Relaxed point defects in MgHo2Ru2Si3 (Cmcm)

Each is one defect in a periodic cell, named by the atoms that it adds and removes. Nearby atoms may have rearranged, and its site needn't be the most stable one. Unless it was free, the lattice is the bulk crystal's, which may come from another functional.

One Ho vacancy (Ho19Mg10Ru20Si30), relaxed in r2SCAN:
79
Lattice="0 -10.4367 0 -10.3664 5.2183 0 0 0 -13.3763" pbc="T T T"
Si 0 -9.254 -12.849
Si -2.034 -3.986 -12.818
Si -6.234 -3.938 -12.801
Si -8.333 1.233 -12.818
Si -4.132 1.28 -12.801
Ru -2.029 -8.177 -12.286
Ru -8.337 -2.959 -12.286
Ru -4.119 -2.994 -12.282
Ru 0 -2.925 -12.27
Ru -6.247 2.224 -12.282
Ho -8.283 -5.982 -11.805
Ho -4.153 -6.024 -11.8
Ho -6.214 -0.805 -11.8
Ho -2.083 -0.764 -11.805
Mg 0 -8.994 -10.081
Si -2.173 -7.354 -10.041
Si -6.209 -7.089 -10.024
Mg -6.051 -3.8 -10.007
Mg -2.102 -3.673 -10.049
Si -8.193 -2.135 -10.041
Si -4.157 -1.87 -10.024
Si 0 -1.89 -10.029
Mg -4.316 1.418 -10.007
Mg -8.265 1.545 -10.049
Ho 0 -6.03 -8.391
Ho -8.292 -5.998 -8.253
Ho -4.141 -6.031 -8.258
Ho -6.226 -0.813 -8.258
Ho -2.075 -0.779 -8.253
Ru -2.069 -8.196 -7.789
Ru -8.298 -2.978 -7.789
Ru -4.131 -2.99 -7.766
Ru 0 -3.02 -7.814
Ru -6.235 2.228 -7.766
Si 0 -9.224 -7.245
Si -6.213 -3.983 -7.234
Si -2.069 -4.007 -7.249
Si -8.297 1.211 -7.249
Si -4.153 1.236 -7.234
Si -2.063 -6.435 -6.157
Si -8.303 -1.217 -6.157
Si 0 -1.246 -6.155
Si -6.227 -6.447 -6.136
Si -4.14 -1.228 -6.136
Ru 0 -7.452 -5.642
Ru -4.147 -7.443 -5.604
Ru -6.22 -2.224 -5.604
Ru -2.064 -2.235 -5.605
Ru -8.302 2.984 -5.605
Ho -8.294 -4.402 -5.114
Ho -4.145 -4.414 -5.116
Ho 0 -4.433 -5.134
Ho -6.222 0.804 -5.116
Ho -2.073 0.816 -5.114
Si 0 -8.423 -3.358
Mg -6.245 -6.702 -3.341
Mg -2.091 -6.658 -3.337
Si -2.067 -3.309 -3.337
Si -6.227 -3.246 -3.341
Mg -4.121 -1.483 -3.341
Mg 0 -1.515 -3.341
Mg -8.275 -1.44 -3.337
Si -8.299 1.909 -3.337
Si -4.139 1.973 -3.341
Ho -8.287 -4.413 -1.589
Ho -4.149 -4.405 -1.551
Ho -6.217 0.814 -1.551
Ho -2.079 0.806 -1.589
Ho 0 -4.454 -1.508
Ru 0 -7.483 -1.065
Ru -4.145 -7.428 -1.083
Ru -6.221 -2.209 -1.083
Ru -2.072 -2.216 -1.092
Ru -8.294 3.002 -1.092
Si -6.226 -6.444 -0.539
Si -2.044 -6.43 -0.524
Si -8.322 -1.212 -0.524
Si -4.14 -1.225 -0.539
Si 0 -1.217 -0.534

One Mg vacancy (Ho20Mg9Ru20Si30), relaxed in r2SCAN:
79
Lattice="0 -10.4367 0 -10.3664 5.2183 0 0 0 -13.3763" pbc="T T T"
Si -6.181 -4.003 -12.844
Si -2.077 -3.987 -12.817
Si -8.29 1.231 -12.817
Si -4.185 1.215 -12.844
Si 0 -9.136 -12.728
Ru -2.117 -8.191 -12.329
Ru -8.249 -2.973 -12.329
Ru -4.135 -2.977 -12.282
Ru 0 -2.999 -12.286
Ru -6.232 2.242 -12.282
Ho 0 -6.063 -11.772
Ho -8.336 -5.955 -11.776
Ho -4.088 -6.043 -11.797
Ho -6.279 -0.824 -11.797
Ho -2.03 -0.737 -11.776
Si -1.845 -7.661 -10.032
Si -6.214 -7.03 -10.032
Mg -6.065 -3.789 -10.032
Mg -2.18 -3.663 -10.032
Si -8.521 -2.442 -10.032
Si 0 -2.065 -10.032
Si -4.152 -1.812 -10.032
Mg -4.302 1.429 -10.032
Mg -8.186 1.556 -10.032
Ho 0 -6.063 -8.293
Ho -8.336 -5.955 -8.289
Ho -4.088 -6.043 -8.267
Ho -6.279 -0.824 -8.267
Ho -2.03 -0.737 -8.289
Ru -4.135 -2.977 -7.783
Ru 0 -2.999 -7.778
Ru -6.232 2.242 -7.783
Ru -2.117 -8.191 -7.735
Ru -8.249 -2.973 -7.735
Si 0 -9.136 -7.336
Si -6.181 -4.003 -7.221
Si -2.077 -3.987 -7.248
Si -8.29 1.231 -7.248
Si -4.185 1.215 -7.221
Si -6.224 -6.424 -6.17
Si -4.142 -1.206 -6.17
Si -2.07 -6.425 -6.119
Si -8.297 -1.206 -6.119
Si 0 -1.234 -6.148
Ru 0 -7.455 -5.602
Ru -4.157 -7.436 -5.603
Ru -6.209 -2.218 -5.603
Ru -2.07 -2.214 -5.615
Ru -8.297 3.005 -5.615
Ho -8.299 -4.409 -5.122
Ho -4.134 -4.403 -5.112
Ho 0 -4.403 -5.125
Ho -6.232 0.815 -5.112
Ho -2.067 0.809 -5.122
Si 0 -8.515 -3.344
Mg -6.226 -6.677 -3.344
Mg -2.05 -6.693 -3.344
Si -2.07 -3.251 -3.344
Si -6.218 -3.249 -3.344
Mg -8.317 -1.475 -3.344
Mg -4.14 -1.459 -3.344
Mg 0 -1.451 -3.344
Si -8.296 1.967 -3.344
Si -4.148 1.969 -3.344
Ho -8.299 -4.409 -1.567
Ho -4.134 -4.403 -1.576
Ho 0 -4.403 -1.564
Ho -6.232 0.815 -1.576
Ho -2.067 0.809 -1.567
Ru 0 -7.455 -1.087
Ru -4.157 -7.436 -1.085
Ru -6.209 -2.218 -1.085
Ru -2.07 -2.214 -1.073
Ru -8.297 3.005 -1.073
Si -2.07 -6.425 -0.569
Si -8.297 -1.206 -0.569
Si -6.224 -6.424 -0.518
Si -4.142 -1.206 -0.518
Si 0 -1.234 -0.541

One Ru vacancy (Ho20Mg10Ru19Si30), relaxed in r2SCAN:
79
Lattice="0 -10.4367 0 -10.3664 5.2183 0 0 0 -13.3763" pbc="T T T"
Si 0 -9.202 -12.836
Si -6.227 -3.987 -12.829
Si -2.076 -3.994 -12.818
Si -8.291 1.224 -12.818
Si -4.14 1.232 -12.829
Ru -2.069 -8.208 -12.296
Ru -8.298 -2.99 -12.296
Ru -4.157 -2.993 -12.287
Ru 0 -2.987 -12.289
Ru -6.21 2.226 -12.287
Ho -8.293 -6.026 -11.799
Ho -4.161 -6.019 -11.805
Ho 0 -6.005 -11.805
Ho -6.206 -0.801 -11.805
Ho -2.073 -0.808 -11.799
Mg 0 -8.942 -10.057
Si -6.235 -7.185 -10.026
Si -2.075 -7.119 -10.047
Mg -2.068 -3.768 -10.028
Mg -6.239 -3.735 -10.027
Si -4.131 -1.967 -10.026
Si 0 -1.979 -10.033
Si -8.291 -1.9 -10.047
Mg -8.298 1.45 -10.028
Mg -4.128 1.484 -10.027
Ho -8.299 -6.045 -8.256
Ho -4.169 -6.016 -8.262
Ho -6.197 -0.797 -8.262
Ho -2.068 -0.826 -8.256
Ho 0 -6.055 -8.194
Ru -2.097 -8.22 -7.824
Ru -8.269 -3.002 -7.824
Ru -4.162 -2.983 -7.755
Ru 0 -2.955 -7.751
Ru -6.204 2.235 -7.755
Si 0 -9.058 -7.29
Si -6.213 -4.03 -7.212
Si -2.07 -3.982 -7.238
Si -8.296 1.237 -7.238
Si -4.153 1.189 -7.212
Si -2.049 -6.449 -6.188
Si -8.318 -1.231 -6.188
Si -6.202 -6.456 -6.113
Si -4.165 -1.238 -6.113
Si 0 -1.225 -6.091
Ru -4.093 -7.467 -5.611
Ru -6.273 -2.248 -5.611
Ru -2.078 -2.227 -5.594
Ru -8.288 2.991 -5.594
Ho -8.349 -4.398 -5.137
Ho -4.122 -4.431 -5.11
Ho 0 -4.444 -5.101
Ho -6.245 0.788 -5.11
Ho -2.017 0.821 -5.137
Si -6.191 -3.314 -3.358
Si -4.175 1.904 -3.358
Si 0 -8.604 -3.278
Mg -6.194 -6.685 -3.341
Mg -2.118 -6.736 -3.296
Si -2.076 -3.231 -3.337
Mg -8.248 -1.518 -3.296
Mg -4.173 -1.467 -3.341
Mg 0 -1.461 -3.319
Si -8.29 1.988 -3.337
Ho -8.271 -4.439 -1.568
Ho -4.147 -4.41 -1.564
Ho 0 -4.419 -1.573
Ho -6.219 0.809 -1.564
Ho -2.096 0.78 -1.568
Ru -4.134 -7.448 -1.1
Ru 0 -7.418 -1.094
Ru -6.232 -2.23 -1.1
Ru -2.074 -2.236 -1.071
Ru -8.292 2.982 -1.071
Si -6.213 -6.459 -0.553
Si -4.154 -1.24 -0.553
Si -2.076 -6.437 -0.529
Si -8.291 -1.219 -0.529
Si 0 -1.226 -0.545

One Si vacancy (Ho20Mg10Ru20Si29), relaxed in r2SCAN:
79
Lattice="0 -10.4367 0 -10.3664 5.2183 0 0 0 -13.3763" pbc="T T T"
Si 0 -9.213 -12.82
Si -6.219 -4 -12.826
Si -2.085 -3.997 -12.818
Si -8.281 1.221 -12.818
Si -4.147 1.218 -12.826
Ru -2.076 -8.221 -12.285
Ru -8.29 -3.002 -12.285
Ru -4.149 -2.996 -12.288
Ru 0 -3.006 -12.33
Ru -6.218 2.222 -12.288
Ho -8.334 -6.037 -11.811
Ho -4.153 -6.021 -11.797
Ho 0 -6.015 -11.793
Ho -6.214 -0.803 -11.797
Ho -2.032 -0.819 -11.811
Mg 0 -8.845 -10.032
Si -6.262 -7.175 -10.032
Si -2.092 -7.136 -10.032
Mg -6.228 -3.743 -10.032
Mg -1.929 -3.744 -10.032
Si -4.105 -1.957 -10.032
Si -8.275 -1.917 -10.032
Mg -8.438 1.475 -10.032
Mg -4.138 1.475 -10.032
Ho -8.334 -6.037 -8.253
Ho -4.153 -6.021 -8.267
Ho 0 -6.015 -8.272
Ho -6.214 -0.803 -8.267
Ho -2.032 -0.819 -8.253
Ru -2.076 -8.221 -7.779
Ru -8.29 -3.002 -7.779
Ru -4.149 -2.996 -7.776
Ru -6.218 2.222 -7.776
Ru 0 -3.006 -7.734
Si 0 -9.213 -7.245
Si -6.219 -4 -7.238
Si -2.085 -3.997 -7.246
Si -8.281 1.221 -7.246
Si -4.147 1.218 -7.238
Si -2.076 -6.45 -6.152
Si -8.291 -1.231 -6.152
Si -6.221 -6.448 -6.149
Si -4.145 -1.23 -6.149
Si 0 -1.214 -6.138
Ru -4.148 -7.448 -5.61
Ru 0 -7.44 -5.606
Ru -6.218 -2.229 -5.61
Ru -2.072 -2.224 -5.611
Ru -8.295 2.995 -5.611
Ho -8.297 -4.41 -5.119
Ho -4.147 -4.418 -5.117
Ho 0 -4.405 -5.134
Ho -6.219 0.8 -5.117
Ho -2.069 0.808 -5.119
Si 0 -8.468 -3.344
Mg -6.223 -6.697 -3.344
Mg -2.084 -6.684 -3.344
Si -6.217 -3.274 -3.344
Si -2.079 -3.281 -3.344
Mg -8.283 -1.466 -3.344
Mg -4.143 -1.479 -3.344
Mg 0 -1.481 -3.344
Si -8.287 1.938 -3.344
Si -4.149 1.945 -3.344
Ho -8.297 -4.41 -1.569
Ho -4.147 -4.418 -1.571
Ho 0 -4.405 -1.554
Ho -6.219 0.8 -1.571
Ho -2.069 0.808 -1.569
Ru -4.148 -7.448 -1.078
Ru 0 -7.44 -1.082
Ru -6.218 -2.229 -1.078
Ru -2.072 -2.224 -1.077
Ru -8.295 2.995 -1.077
Si 0 -1.214 -0.55
Si -6.221 -6.448 -0.54
Si -2.076 -6.45 -0.536
Si -8.291 -1.231 -0.536
Si -4.145 -1.23 -0.54
